Relaxed crystal structures

Pd8CuGe2 (Immm), relaxed in r2SCAN:
{"group": "Immm", "cell": {"a": 4.04, "b": 6.983, "c": 11.554}, "sites": [["Pd", "4g", 0, 0.3065, 0], ["Pd", "4i", 0, 0, 0.1425], ["Pd", "8l", 0, 0.2238, 0.3388], ["Cu", "2b", 0, 0.5, 0.5], ["Ge", "4j", 0.5, 0, 0.31]]}

Pd8InGe2 (Immm), relaxed in r2SCAN:
{"group": "Immm", "cell": {"a": 3.999, "b": 7.031, "c": 12.185}, "sites": [["Pd", "4g", 0, 0.3034, 0], ["Pd", "4i", 0, 0, 0.1494], ["Pd", "8l", 0, 0.2204, 0.3343], ["In", "2b", 0, 0.5, 0.5], ["Ge", "4j", 0.5, 0, 0.3196]]}

LiPd8Sb2 (Immm), relaxed in r2SCAN:
{"group": "Immm", "cell": {"a": 4.173, "b": 7.355, "c": 11.585}, "sites": [["Li", "2a", 0, 0, 0], ["Pd", "4h", 0, 0.1992, 0.5], ["Pd", "4j", 0.5, 0, 0.1386], ["Pd", "8l", 0, 0.2733, 0.1585], ["Sb", "4i", 0, 0, 0.3083]]}

Pd8GaGe2 (Immm), relaxed in r2SCAN:
{"group": "Immm", "cell": {"a": 4.003, "b": 7.063, "c": 11.706}, "sites": [["Pd", "4g", 0, 0.3094, 0], ["Pd", "4i", 0, 0, 0.1374], ["Pd", "8l", 0, 0.2229, 0.3359], ["Ga", "2b", 0, 0.5, 0.5], ["Ge", "4j", 0.5, 0, 0.3148]]}
